Relaxed crystal structures

ScMo2N3 (P63/mmc), relaxed in r2SCAN:
{"group": "P6_3/mmc", "cell": {"a": 2.937, "c": 16.558}, "sites": [["Sc", "2c", "1/3", "2/3", 0.25], ["Mo", "4f", "1/3", "2/3", 0.5844], ["N", "2a", 0, 0, 0], ["N", "4e", 0, 0, 0.1596]]}

ScMo2N3 (P63/mcm), relaxed in r2SCAN:
{"group": "P6_3/mcm", "cell": {"a": 5.026, "c": 11.269}, "sites": [["Mo", "2b", 0, 0, 0], ["Sc", "4d", "1/3", "2/3", 0], ["Mo", "6g", 0.6644, 0, 0.25], ["N", "12k", 0.331, 0, 0.1352]]}

ScMo2N3 (Cm), relaxed in r2SCAN:
{"group": "Cm", "cell": {"a": 5.375, "b": 9.292, "c": 5.325, "beta": 109.75}, "sites": [["Mo", "2a", 0.985, 0, 0.955], ["Mo", "2a", 0.5506, 0, 0.5173], ["Mo", "4b", 0.9812, 0.1413, 0.5192], ["Sc", "4b", -0.0025, 0.3302, 0.0114], ["N", "2a", 0.2719, 0, 0.7425], ["N", "2a", 0.7568, 0, 0.2249], ["N", "4b", 0.7342, 0.1785, 0.7436], ["N", "4b", 0.2478, 0.1602, 0.2625]]}

ScMo2N3 (P3m1), relaxed in r2SCAN:
{"group": "P3m1", "cell": {"a": 6.183, "c": 7.56}, "sites": [["Sc", "1a", 0, 0, 0.76], ["Sc", "3d", 0.8344, 0.1656, 0.1021], ["N", "1a", 0, 0, 0.2742], ["N", "3d", 0.1719, 0.8281, 0.9295], ["Mo", "1b", "1/3", "2/3", 0.1237], ["Mo", "3d", 0.1898, 0.8102, 0.4195], ["N", "1b", "1/3", "2/3", 0.6204], ["N", "3d", 0.5108, 0.4892, 0.2723], ["Mo", "1c", "2/3", "1/3", 0.4795], ["Mo", "3d", 0.5197, 0.4803, 0.7622], ["N", "1c", "2/3", "1/3", 0.9466], ["N", "3d", 0.8411, 0.1589, 0.5849]]}

ScGa2N3 (P3m1), no spin, relaxed in r2SCAN:
{"group": "P3m1", "cell": {"a": 6.121, "c": 7.451}, "sites": [["Sc", "1a", 0, 0, 0.76], ["Sc", "3d", 0.8328, 0.1672, 0.1107], ["N", "1a", 0, 0, 0.2821], ["N", "3d", 0.1714, 0.8286, 0.9363], ["Ga", "1b", "1/3", "2/3", 0.1013], ["Ga", "3d", 0.17, 0.83, 0.4376], ["N", "1b", "1/3", "2/3", 0.6096], ["N", "3d", 0.495, 0.505, 0.2811], ["Ga", "1c", "2/3", "1/3", 0.4529], ["Ga", "3d", 0.4987, 0.5013, 0.7741], ["N", "1c", "2/3", "1/3", 0.9322], ["N", "3d", 0.8286, 0.1714, 0.6011]]}

ScGa2N3 (C2/m), no spin, relaxed in r2SCAN:
{"group": "C2/m", "cell": {"a": 5.296, "b": 9.208, "c": 5.249, "beta": 109.29}, "sites": [["Sc", "4g", 0, 0.3329, 0], ["Ga", "2a", 0, 0, 0], ["Ga", "2d", 0, 0.5, 0.5], ["Ga", "4h", 0, 0.1617, 0.5], ["N", "4i", 0.2389, 0, 0.7463], ["N", "8j", 0.2482, 0.1618, 0.2613]]}

ScMo2N3 (Fdd2), relaxed in r2SCAN:
{"group": "Fdd2", "cell": {"a": 18.588, "b": 6.153, "c": 8.752}, "sites": [["Mo", "16b", -0.0004, 0.2177, 0.8925], ["Mo", "16b", 0.0708, 0.0006, 0.1077], ["Sc", "16b", 0.1653, 0.2563, 0.87], ["N", "16b", 0.0003, 0.2584, 0.1421], ["N", "16b", 0.0892, -0.01, 0.8718], ["N", "16b", 0.1695, 0.7592, 0.1197]]}

ScMo2N3 (Cmcm), relaxed in r2SCAN:
{"group": "Cmcm", "cell": {"a": 9.097, "b": 5.253, "c": 15.681}, "sites": [["Sc", "4a", 0, 0, 0], ["Sc", "8e", 0.3312, 0, 0], ["N", "8f", 0, 0.3336, 0.0767], ["N", "16h", 0.3334, 0.3331, 0.0862], ["Mo", "8f", 0, 0.6396, 0.1655], ["Mo", "16h", 0.1534, 0.1795, 0.1657], ["N", "4c", 0, 0.9728, 0.25], ["N", "8g", 0.1778, 0.5147, 0.25]]}

ScMo2N3 (P1), no spin, relaxed in r2SCAN:
{"group": "P1", "cell": {"a": 5.208, "b": 6.122, "c": 6.814, "alpha": 102.17, "beta": 82.9, "gamma": 73.17}, "sites": [["Mo", "1a", 0.092, 0.046, 0.276], ["Mo", "1a", 0.9108, 0.9571, 0.7224], ["Mo", "1a", 0.2883, 0.1276, 0.9188], ["Mo", "1a", 0.6922, 0.8827, 0.0944], ["Mo", "1a", 0.7258, 0.3337, 0.1002], ["Mo", "1a", 0.2499, 0.6833, 0.9108], ["Sc", "1a", 0.4852, 0.2453, 0.511], ["Sc", "1a", 0.8608, 0.4681, 0.7081], ["Sc", "1a", 0.0896, 0.5683, 0.3119], ["N", "1a", 0.1641, 0.1105, 0.6187], ["N", "1a", 0.3929, 0.2182, 0.2106], ["N", "1a", 0.5734, 0.3015, 0.8182], ["N", "1a", 0.8079, 0.381, 0.3919], ["N", "1a", 0.9865, 0.5104, 0.0068], ["N", "1a", 0.1705, 0.6162, 0.6188], ["N", "1a", 0.4079, 0.7039, 0.1784], ["N", "1a", 0.5765, 0.8081, 0.8036], ["N", "1a", 0.8171, 0.9176, 0.3997]]}

ScMo2N3 (C2/c), relaxed in r2SCAN:
{"group": "C2/c", "cell": {"a": 6.148, "b": 8.756, "c": 9.808, "beta": 108.52}, "sites": [["Mo", "8f", 0.7821, 0.899, 0.2504], ["Mo", "8f", 0.927, 0.1134, 0.1083], ["Sc", "8f", 0.4201, 0.8733, 0.5807], ["N", "8f", 0.2576, 0.1489, 0.2489], ["N", "8f", 0.9213, 0.877, 0.0722], ["N", "8f", 0.4106, 0.1238, 0.5884]]}

ScMo2N3 (P31), relaxed in r2SCAN:
{"group": "P3_1", "cell": {"a": 5.37, "c": 15.034}, "sites": [["Mo", "3a", 0.7736, 0.8868, 0.0175], ["Mo", "3a", 0.0604, 0.1708, 0.1626], ["Mo", "3a", 0.4893, 0.8885, 0.1637], ["Mo", "3a", 0.7778, 0.606, 0.163], ["Sc", "3a", 0.1148, 0.5641, -0.001], ["Sc", "3a", 0.4541, 0.2267, -0.0011], ["N", "3a", 0.1348, 0.8905, 0.088], ["N", "3a", 0.7795, 0.2475, 0.0881], ["N", "3a", 0.4182, 0.529, 0.0887], ["N", "3a", 0.7934, 0.889, 0.2609], ["N", "3a", 0.111, 0.5682, 0.2488], ["N", "3a", 0.4312, 0.2091, 0.2485]]}

ScMo2N3 (P-1), relaxed in r2SCAN:
{"group": "P-1", "cell": {"a": 5.372, "b": 6.146, "c": 8.169, "alpha": 68.31, "beta": 89.81, "gamma": 90.44}, "sites": [["Mo", "2i", 0.1014, 0.5651, 0.1764], ["Mo", "2i", 0.1066, 0.0027, 0.1782], ["Mo", "2i", 0.2442, 0.6482, 0.4612], ["Mo", "2i", 0.5308, 0.7871, 0.1771], ["Sc", "2i", 0.753, 0.8719, 0.499], ["Sc", "2i", 0.5975, 0.3005, 0.1652], ["N", "2i", 0.422, 0.9733, 0.3342], ["N", "2i", 0.4364, 0.4497, 0.3425], ["N", "2i", 0.2428, 0.8952, 0.9814], ["N", "2i", 0.8871, 0.6945, 0.3322], ["N", "2i", 0.0733, 0.7834, 0.666], ["N", "2i", 0.2414, 0.3606, 0.0021]]}

ScMo2N3 (P-1), relaxed in r2SCAN:
{"group": "P-1", "cell": {"a": 5.207, "b": 6.09, "c": 6.818, "alpha": 104.93, "beta": 104.19, "gamma": 73.6}, "sites": [["Mo", "2i", 0.2833, 0.7376, 0.104], ["Mo", "2i", 0.3008, 0.1694, 0.0914], ["Mo", "2i", 0.9099, 0.0875, 0.2822], ["Sc", "1h", 0.5, 0.5, 0.5], ["Sc", "2i", 0.882, 0.611, 0.3005], ["N", "1c", 0, 0.5, 0], ["N", "2i", 0.5896, 0.3938, 0.1858], ["N", "2i", 0.5948, 0.9044, 0.2117], ["N", "2i", 0.1839, 0.8085, 0.3941], ["N", "2i", 0.1818, 0.3036, 0.3815]]}

ScNb2N3 (Fddd), no spin, relaxed in r2SCAN:
{"group": "Fddd", "origin": 2, "cell": {"a": 6.305, "b": 8.788, "c": 18.795}, "sites": [["Sc", "16g", 0.125, 0.125, 0.0412], ["Nb", "16g", 0.125, 0.125, 0.3763], ["Nb", "16g", 0.125, 0.125, 0.5503], ["N", "16e", 0.3617, 0.125, 0.125], ["N", "32h", 0.1215, 0.3733, 0.71]]}

ScNb2N3 (P-1), no spin, relaxed in r2SCAN:
{"group": "P-1", "cell": {"a": 5.365, "b": 6.186, "c": 6.922, "alpha": 102.54, "beta": 104.71, "gamma": 73.41}, "sites": [["Nb", "2i", 0.2912, 0.7232, 0.103], ["Nb", "2i", 0.2867, 0.1979, 0.1144], ["Nb", "2i", 0.8947, 0.0939, 0.302], ["Sc", "1h", 0.5, 0.5, 0.5], ["Sc", "2i", 0.8788, 0.6123, 0.3049], ["N", "1c", 0, 0.5, 0], ["N", "2i", 0.5906, 0.3988, 0.1941], ["N", "2i", 0.5947, 0.9037, 0.1903], ["N", "2i", 0.1835, 0.7991, 0.3928], ["N", "2i", 0.1826, 0.3096, 0.3897]]}

ScMo2N3 (C2/m), relaxed in r2SCAN:
{"group": "C2/m", "cell": {"a": 22.009, "b": 2.973, "c": 14.306, "beta": 122.92}, "sites": [["Sc", "4i", 0.0817, 0, 0.1498], ["Sc", "4i", 0.0869, 0, 0.6779], ["Sc", "4i", 0.3026, 0, 0.6153], ["Mo", "4i", 0.0683, 0, 0.375], ["Mo", "4i", 0.1408, 0, 0.0105], ["Mo", "4i", 0.2564, 0, 0.7807], ["Mo", "4i", 0.2952, 0, 0.0884], ["Mo", "4i", 0.3353, 0, 0.4243], ["Mo", "4i", 0.465, 0, 0.1753], ["N", "4i", 0.0281, 0, 0.9204], ["N", "4i", 0.0875, 0, 0.5313], ["N", "4i", 0.1171, 0, 0.8537], ["N", "4i", 0.1836, 0, 0.4857], ["N", "4i", 0.2206, 0, 0.3032], ["N", "4i", 0.3245, 0, 0.2652], ["N", "4i", 0.3668, 0, 0.8925], ["N", "4i", 0.4199, 0, 0.7266], ["N", "4i", 0.4902, 0, 0.3376]]}

ScNb2N3 (C2/m), no spin, relaxed in r2SCAN:
{"group": "C2/m", "cell": {"a": 21.766, "b": 3.059, "c": 14.866, "beta": 121.25}, "sites": [["Sc", "4i", 0.091, 0, 0.1754], ["Sc", "4i", 0.0861, 0, 0.6727], ["Sc", "4i", 0.3012, 0, 0.6073], ["Nb", "4i", 0.0699, 0, 0.3839], ["Nb", "4i", 0.1382, 0, 0.0116], ["Nb", "4i", 0.2613, 0, 0.7813], ["Nb", "4i", 0.3015, 0, 0.1076], ["Nb", "4i", 0.3348, 0, 0.4231], ["Nb", "4i", 0.4639, 0, 0.181], ["N", "4i", 0.0247, 0, 0.903], ["N", "4i", 0.0891, 0, 0.5351], ["N", "4i", 0.1189, 0, 0.8481], ["N", "4i", 0.186, 0, 0.4877], ["N", "4i", 0.2156, 0, 0.3021], ["N", "4i", 0.3234, 0, 0.2664], ["N", "4i", 0.3737, 0, 0.8957], ["N", "4i", 0.4183, 0, 0.7199], ["N", "4i", 0.4877, 0, 0.3393]]}
